Relaxed structures from a DFT study of Ge on Ga's site next to a vacancy of Ga in GaN (P63mc)

They can include metastable forms, forms that only their symmetry keeps from distorting, and reference structures, such as a clean host or a free molecule. Many lattices were held, and may come from another functional. Learned potentials proposed many of the starting structures, and made any amorphous part.

A supercell with the defect (76 Ga, 1 Ge and 78 N atoms, charge -1, net moment 1 μB), relaxed in HSE06:
155
Lattice="11.1438 -2.7574 5.1846 -1.592 -8.2721 10.3692 6.3679 -5.5148 -10.3692" pbc="T T T"
N 7.973 -6.439 -8.419
Ga 6.341 -7.336 -7.79
N 6.382 -7.365 -5.82
N 9.561 -7.351 -5.822
N 12.757 -7.356 -5.831
N 4.772 -4.596 -5.552
Ga 6.374 -9.198 -5.193
Ga 9.557 -9.188 -5.183
Ga 4.773 -6.489 -5.209
Ga 7.963 -6.434 -5.193
Ga 11.165 -6.441 -5.17
N 15.926 -9.333 -3.247
N 6.365 -9.199 -3.229
N 9.542 -9.197 -3.227
N 12.723 -9.195 -3.228
N 4.769 -6.446 -3.233
N 7.945 -6.435 -3.234
N 11.108 -6.441 -3.224
N 3.17 -3.67 -3.232
N 6.373 -3.675 -3.232
Ga 4.773 -10.116 -2.613
Ga 7.958 -10.114 -2.59
Ga 11.148 -10.106 -2.593
Ga 14.355 -10.081 -2.609
Ga 6.362 -7.356 -2.598
Ga 9.541 -7.354 -2.595
Ga 12.769 -7.338 -2.608
Ga 4.77 -4.598 -2.615
Ga 7.964 -4.598 -2.597
N 4.773 -4.594 -0.652
N 6.319 -12.842 -0.64
N 4.774 -10.164 -0.64
N 7.953 -10.114 -0.634
N 11.136 -10.113 -0.635
N 14.311 -10.121 -0.636
N 3.19 -7.362 -0.641
N 6.358 -7.364 -0.641
N 9.537 -7.357 -0.638
N 12.714 -7.357 -0.636
N 7.958 -4.597 -0.641
N 11.14 -4.593 -0.642
N 3.181 -1.826 -0.643
Ga 11.136 -11.95 0
Ga 14.317 -11.952 -0.011
Ge 4.784 -11.943 0.047
Ga 7.957 -11.943 0.021
Ga 6.371 -9.194 0.02
Ga 9.549 -9.191 0.004
Ga 12.732 -9.19 -0.004
Ga 4.773 -6.431 -0.002
Ga 7.952 -6.435 0.002
Ga 11.132 -6.435 -0.008
Ga 14.277 -6.408 -0.023
Ga 3.182 -3.673 -0.005
Ga 6.365 -3.678 -0.005
Ga 1.58 -0.932 0.008
N 4.956 -11.847 1.829
N 11.138 -6.43 1.95
N 3.194 -3.674 1.95
N 6.372 -3.675 1.945
N 9.564 -14.709 1.954
N 7.998 -11.955 1.962
N 11.155 -11.95 1.952
N 14.33 -11.954 1.95
N 3.186 -9.182 1.951
N 6.381 -9.155 1.961
N 9.552 -9.188 1.957
N 12.732 -9.192 1.956
N 1.603 -6.437 1.953
N 4.778 -6.424 1.952
N 7.965 -6.418 1.952
N 9.555 -3.663 1.952
Ga 6.354 -12.866 2.565
Ga 9.57 -12.872 2.6
Ga 12.739 -12.872 2.598
Ga 4.771 -10.127 2.564
Ga 7.955 -10.113 2.589
Ga 11.142 -10.112 2.595
Ga 14.321 -10.114 2.587
Ga 3.19 -7.357 2.59
Ga 12.727 -7.352 2.591
Ga 6.375 -7.334 2.596
Ga 9.549 -7.347 2.596
Ga 1.603 -4.6 2.59
Ga 4.782 -4.589 2.593
Ga 7.966 -4.583 2.598
Ga 11.14 -4.594 2.595
Ga 3.188 -1.835 2.593
Ga 6.377 -1.841 2.6
N 6.376 -12.867 4.528
N 12.743 -12.865 4.536
N 1.586 -10.092 4.549
N 4.781 -10.105 4.527
N 7.963 -10.108 4.545
N 11.145 -10.108 4.547
N 3.189 -7.353 4.547
N 12.737 -7.353 4.544
N 6.374 -7.339 4.548
N 9.552 -7.343 4.548
N 1.602 -4.6 4.549
N 4.78 -4.591 4.547
N 7.969 -4.573 4.537
N 11.149 -4.591 4.534
N 14.398 -15.584 4.568
N 9.565 -12.872 4.552
Ga 7.971 -11.952 5.176
Ga 11.155 -11.952 5.2
Ga 14.311 -11.953 5.193
Ga 4.819 -11.925 5.172
Ga 3.185 -9.195 5.174
Ga 6.371 -9.181 5.173
Ga 9.553 -9.183 5.185
Ga 12.737 -9.192 5.185
Ga 1.596 -6.435 5.182
Ga 4.779 -6.428 5.186
Ga 7.966 -6.408 5.199
Ga 11.144 -6.424 5.197
Ga 6.378 -3.67 5.194
Ga 12.745 -14.699 5.272
Ga 9.563 -3.671 5.272
N 12.613 -14.629 7.123
N 7.957 -11.949 7.132
N 11.131 -11.911 7.146
N 3.182 -9.193 7.134
N 6.358 -9.198 7.13
N 9.544 -9.178 7.138
N 7.933 -6.452 7.145
N 11.171 -6.46 7.144
N 1.585 -6.438 7.142
N 4.764 -6.436 7.141
Ga 9.562 -12.873 7.763
Ga 12.734 -12.898 7.763
Ga 1.588 -10.106 7.77
Ga 4.773 -10.111 7.774
Ga 7.958 -10.109 7.763
Ga 11.14 -10.095 7.771
Ga -0.011 -7.351 7.756
Ga 3.18 -7.356 7.774
Ga 6.361 -7.358 7.772
Ga 9.548 -7.33 7.763
N 4.773 -10.11 9.729
N 7.956 -10.11 9.722
N 11.142 -10.099 9.73
N 3.167 -7.354 9.729
N 6.355 -7.361 9.731
N 9.549 -7.348 9.727
Ga 7.959 -11.947 10.365
Ga 11.138 -11.94 10.358
Ga 3.183 -9.192 10.374
Ga 6.367 -9.195 10.37
Ga 9.546 -9.186 10.351
N 11.139 -11.943 12.319
N 6.378 -9.196 12.325
N 9.55 -9.19 12.308
Ga 7.969 -10.104 12.969
